Relaxed structures: I41md TaP(001) on P-6m2 TaN(10-10)

4 cells of TaP(001) on 5 of TaN(10-10), with [100] along [1-21-6]; the film is strained by −1.2% and −2.9% in the plane and +2.2% along its normal. The learned potential PET-MAD placed the film on the substrate, for up to three pairs of terminations. DFT then relaxed up to 6 Å on each side of the interface, with the rest of the substrate held and the rest of the film rigid, and the same atoms of each slab alone.

The interface (25 N, 20 P and 45 Ta atoms), relaxed in r2SCAN+rVV10:
90
Lattice="-5.7615 2.9305 0 -2.8808 -5.861 0 0 0 38.4" pbc="T T F"
Ta -2.88 -5.859 6.547
Ta -5.761 -2.929 6.547
Ta -2.88 -2.929 6.547
Ta -5.761 0.002 6.547
Ta -2.88 0.002 6.547
N -4.322 -4.394 7.381
N -7.203 -1.464 7.381
N -4.322 -1.464 7.381
N -1.442 -1.464 7.381
N -4.322 1.467 7.381
Ta -5.76 -4.396 9.065
Ta -2.879 -4.396 9.065
Ta -5.76 -1.465 9.065
Ta -2.879 -1.465 9.065
Ta -5.76 1.465 9.065
N -7.205 -2.932 9.915
N -4.324 -2.932 9.915
N -1.443 -2.932 9.915
N -4.324 -0.001 9.915
N -1.443 -0.001 9.915
Ta -5.761 -2.93 11.598
Ta -2.881 -2.93 11.598
Ta -5.761 0 11.598
Ta -2.881 0 11.598
Ta 0 0 11.598
N -4.321 -4.396 12.444
N -7.202 -1.465 12.444
N -4.321 -1.465 12.444
N -1.44 -1.465 12.444
N -4.321 1.465 12.444
Ta -5.761 -4.391 14.139
Ta -2.881 -4.4 14.144
Ta -5.76 -1.464 14.143
Ta -2.883 -1.464 14.142
Ta -5.764 1.47 14.14
N -7.189 -2.923 14.982
N -4.32 -2.924 14.994
N -1.452 -2.937 14.978
N -4.312 0.007 14.995
N -1.455 -0.004 14.98
Ta -2.886 -2.963 16.696
Ta -5.75 -2.923 16.689
Ta -2.882 -0.012 16.706
Ta -0.009 0.004 16.699
Ta -5.762 0.052 16.662
N -4.338 -4.418 17.376
N -1.524 -1.513 17.397
N -4.33 1.549 17.41
N -7.1 -1.519 17.527
N -4.308 -1.399 17.584
Ta -7.257 -3.256 19.326
Ta -2.893 -1.728 19.309
Ta -4.327 -4.824 19.361
Ta -5.793 -0.594 19.352
P -0.678 -1.195 20.327
P -3.647 0.395 20.321
P -2.24 -3.982 20.352
P -5.033 -2.668 20.351
Ta -2.897 -5.519 22.256
Ta -5.789 -4.055 22.257
Ta -1.462 -2.582 22.264
Ta -4.336 -1.117 22.259
P -6.5 -1.851 23.247
P -2.18 -0.387 23.243
P -3.625 -3.321 23.252
P -5.061 1.077 23.252
Ta -2.18 -4.05 25.164
Ta -5.061 -2.585 25.164
Ta -0.74 -1.119 25.164
Ta -3.62 0.346 25.164
P -4.339 -4.783 26.148
P -7.22 -3.318 26.148
P -2.899 -1.852 26.148
P -5.78 -0.387 26.148
Ta -3.616 -3.32 28.037
Ta -6.497 -1.854 28.037
Ta -2.175 -0.389 28.037
Ta -5.056 1.076 28.037
P -2.896 -5.517 29.037
P -5.777 -4.051 29.037
P -1.456 -2.586 29.037
P -4.336 -1.121 29.037
Ta -4.337 -4.792 30.982
Ta -7.218 -3.326 30.982
Ta -2.897 -1.861 30.982
Ta -5.777 -0.396 30.982
P -2.178 -4.057 31.949
P -5.059 -2.592 31.949
P -0.738 -1.126 31.949
P -3.619 0.339 31.949

The strained slab of I41md TaP(001) alone (20 P and 20 Ta atoms), relaxed in r2SCAN+rVV10:
40
Lattice="-5.7615 2.9305 0 -2.8808 -5.861 0 0 0 25.6" pbc="T T F"
Ta -4.354 -4.777 6.509
Ta -7.235 -3.311 6.509
Ta -2.913 -1.846 6.509
Ta -5.794 -0.381 6.509
P -2.193 -4.044 7.375
P -5.074 -2.579 7.375
P -0.753 -1.113 7.375
P -3.634 0.352 7.375
Ta -2.914 -5.509 9.291
Ta -5.795 -4.044 9.291
Ta -1.473 -2.579 9.291
Ta -4.354 -1.113 9.291
P -3.634 -3.311 10.29
P -6.515 -1.846 10.29
P -2.193 -0.381 10.29
P -5.074 1.085 10.29
Ta -2.193 -4.044 12.199
Ta -5.074 -2.578 12.199
Ta -0.753 -1.113 12.199
Ta -3.634 0.352 12.199
P -4.353 -4.776 13.183
P -7.234 -3.311 13.183
P -2.912 -1.846 13.183
P -5.793 -0.381 13.183
Ta -3.629 -3.313 15.072
Ta -6.51 -1.848 15.072
Ta -2.189 -0.383 15.072
Ta -5.07 1.083 15.072
P -2.909 -5.51 16.071
P -5.79 -4.045 16.071
P -1.469 -2.58 16.071
P -4.35 -1.115 16.071
Ta -4.351 -4.785 18.017
Ta -7.231 -3.32 18.017
Ta -2.91 -1.855 18.017
Ta -5.791 -0.389 18.017
P -2.192 -4.05 18.983
P -5.073 -2.585 18.983
P -0.751 -1.12 18.983
P -3.632 0.345 18.983
